Relaxed structures: Im-3m Fe(100) on Fdd2 Sr3P4(110)

8 cells of Fe(100) on 1 of Sr3P4(110), with [001] along [001]; the film is strained by +2.2% and −1.6% in the plane and −0.3% along its normal. The learned potential PET-MAD placed the film on the substrate, for up to three pairs of terminations. DFT then relaxed up to 6 Å on each side of the interface, with the rest of the substrate held and the rest of the film rigid, and the same atoms of each slab alone.

The interface (Fe72P32Sr24), relaxed in r2SCAN+rVV10:
128
Lattice="5.837 0 0 0 11.2349 0 0 0 48" pbc="T T F"
P 1.218 2.711 6.748
Sr 0.048 0.093 7.526
Sr 1.423 5.525 7.561
P 1.481 8.572 8.299
P 2.832 10.353 8.333
P 5.675 3.039 8.419
Sr 2.848 2.288 9.249
Sr 4.361 8.088 9.507
P 2.929 5.511 10.112
P 1.447 7.202 10.152
P 5.812 1.627 10.257
Sr 0.012 4.585 11.146
Sr 1.481 10.211 11.16
P 1.431 1.933 11.933
P 4.322 9.467 12.213
Sr 4.386 1.211 12.927
Sr 2.927 6.787 12.977
P 4.368 4.193 13.93
P 5.782 5.913 13.911
P 2.909 9.78 13.905
Sr 1.438 3.446 14.807
Sr 5.815 9.064 14.807
P 5.782 0.98 15.703
P 4.368 2.7 15.684
P 2.909 8.348 15.709
Sr 2.927 0.106 16.637
Sr 4.386 5.682 16.687
P 4.322 8.661 17.401
P 1.404 4.935 17.725
Sr 1.467 7.914 18.438
Sr 0.008 2.255 18.489
P 2.863 1.381 19.422
P 5.828 5.248 19.417
P 1.45 10.896 19.442
Sr 2.897 4.532 20.319
Sr 4.356 10.149 20.319
P 5.828 3.816 21.22
P 2.863 7.682 21.215
P 1.45 9.403 21.195
Sr 0.008 6.809 22.149
Sr 1.467 1.15 22.199
P 1.373 4.131 22.911
P 4.499 0.345 23.218
Sr 4.29 3.545 23.773
Sr 3.003 8.991 23.86
P 3.191 1.003 24.807
P 4.05 6.333 24.852
P 5.519 7.889 25.493
P 2.213 10.826 26.117
Sr 5.197 10.723 26.789
Sr 2.488 7.845 27.066
Sr 5.453 5.35 27.308
Sr 2.463 2.316 27.431
P 5.411 2.327 28.704
P 2.497 5.234 28.787
P 2.532 10.589 28.764
Fe 0.91 9.226 29.835
Fe 0.99 0.751 29.878
Fe 4.001 0.781 29.873
Fe 3.979 3.774 29.941
Fe 0.943 6.684 29.925
Fe 4.044 6.683 29.918
Fe 4.118 9.217 29.852
Fe 1.035 3.754 29.951
Fe 2.502 2.288 31.247
Fe 5.418 2.295 31.265
Fe 2.501 5.142 31.308
Fe 5.421 5.143 31.3
Fe 2.501 7.95 31.312
Fe 2.508 10.7 31.294
Fe 5.418 10.695 31.314
Fe 5.42 7.932 31.395
Fe 1.048 0.907 32.707
Fe 3.956 0.909 32.711
Fe 1.049 3.698 32.715
Fe 3.956 3.699 32.715
Fe 1.054 6.512 32.753
Fe 3.95 6.513 32.752
Fe 1.055 9.339 32.76
Fe 3.952 9.336 32.762
Fe 5.421 2.303 34.147
Fe 2.503 2.303 34.151
Fe 2.503 5.107 34.161
Fe 5.42 5.107 34.155
Fe 2.502 7.924 34.168
Fe 5.422 7.924 34.174
Fe 2.502 10.743 34.161
Fe 5.421 10.742 34.159
Fe 1.043 0.902 35.579
Fe 3.962 0.902 35.579
Fe 1.043 3.711 35.579
Fe 3.962 3.711 35.579
Fe 1.043 6.519 35.579
Fe 3.962 6.519 35.579
Fe 1.043 9.328 35.579
Fe 3.962 9.328 35.579
Fe 2.502 2.306 37.002
Fe 5.421 2.306 37.002
Fe 2.502 5.115 37.002
Fe 5.421 5.115 37.002
Fe 2.502 7.924 37.002
Fe 5.421 7.924 37.002
Fe 2.502 10.732 37.002
Fe 5.421 10.732 37.002
Fe 1.043 0.902 38.424
Fe 3.962 0.902 38.424
Fe 1.043 3.711 38.424
Fe 3.962 3.711 38.424
Fe 1.043 6.519 38.424
Fe 3.962 6.519 38.424
Fe 1.043 9.328 38.424
Fe 3.962 9.328 38.424
Fe 2.502 2.306 39.847
Fe 5.421 2.306 39.847
Fe 2.502 5.115 39.847
Fe 5.421 5.115 39.847
Fe 2.502 7.924 39.847
Fe 5.421 7.924 39.847
Fe 2.502 10.732 39.847
Fe 5.421 10.732 39.847
Fe 1.043 0.902 41.27
Fe 3.962 0.902 41.27
Fe 1.043 3.711 41.27
Fe 3.962 3.711 41.27
Fe 1.043 6.519 41.27
Fe 3.962 6.519 41.27
Fe 1.043 9.328 41.27
Fe 3.962 9.328 41.27

The strained slab of Im-3m Fe(100) alone (Fe72), relaxed in r2SCAN+rVV10:
72
Lattice="5.837 0 0 0 11.2349 0 0 0 25.6" pbc="T T F"
Fe 1.046 0.916 7.15
Fe 3.965 0.916 7.15
Fe 1.046 3.725 7.15
Fe 3.965 3.725 7.15
Fe 1.046 6.534 7.15
Fe 3.965 6.534 7.15
Fe 1.046 9.342 7.15
Fe 3.965 9.342 7.15
Fe 2.506 2.321 8.503
Fe 5.424 2.321 8.503
Fe 2.506 5.13 8.503
Fe 5.424 5.13 8.503
Fe 2.506 7.939 8.503
Fe 5.424 7.939 8.503
Fe 2.506 10.747 8.503
Fe 5.424 10.747 8.503
Fe 1.046 0.917 9.952
Fe 3.965 0.917 9.952
Fe 1.046 3.726 9.952
Fe 3.965 3.726 9.952
Fe 1.046 6.534 9.952
Fe 3.965 6.534 9.952
Fe 1.046 9.343 9.952
Fe 3.965 9.343 9.952
Fe 2.506 2.321 11.377
Fe 5.424 2.321 11.377
Fe 2.506 5.13 11.377
Fe 5.424 5.13 11.377
Fe 2.506 7.939 11.377
Fe 5.424 7.939 11.377
Fe 2.506 10.747 11.377
Fe 5.424 10.747 11.377
Fe 1.046 0.917 12.8
Fe 3.965 0.917 12.8
Fe 1.046 3.726 12.8
Fe 3.965 3.726 12.8
Fe 1.046 6.535 12.8
Fe 3.965 6.535 12.8
Fe 1.046 9.343 12.8
Fe 3.965 9.343 12.8
Fe 2.506 2.321 14.223
Fe 5.424 2.321 14.223
Fe 2.506 5.13 14.223
Fe 5.424 5.13 14.223
Fe 2.506 7.939 14.223
Fe 5.424 7.939 14.223
Fe 2.506 10.748 14.223
Fe 5.424 10.748 14.223
Fe 1.046 0.917 15.645
Fe 3.965 0.917 15.645
Fe 1.046 3.726 15.645
Fe 3.965 3.726 15.645
Fe 1.046 6.535 15.645
Fe 3.965 6.535 15.645
Fe 1.046 9.343 15.645
Fe 3.965 9.343 15.645
Fe 2.506 2.321 17.068
Fe 5.424 2.321 17.068
Fe 2.506 5.13 17.068
Fe 5.424 5.13 17.068
Fe 2.506 7.939 17.068
Fe 5.424 7.939 17.068
Fe 2.506 10.748 17.068
Fe 5.424 10.748 17.068
Fe 1.046 0.917 18.491
Fe 3.965 0.917 18.491
Fe 1.046 3.726 18.491
Fe 3.965 3.726 18.491
Fe 1.046 6.535 18.491
Fe 3.965 6.535 18.491
Fe 1.046 9.343 18.491
Fe 3.965 9.343 18.491
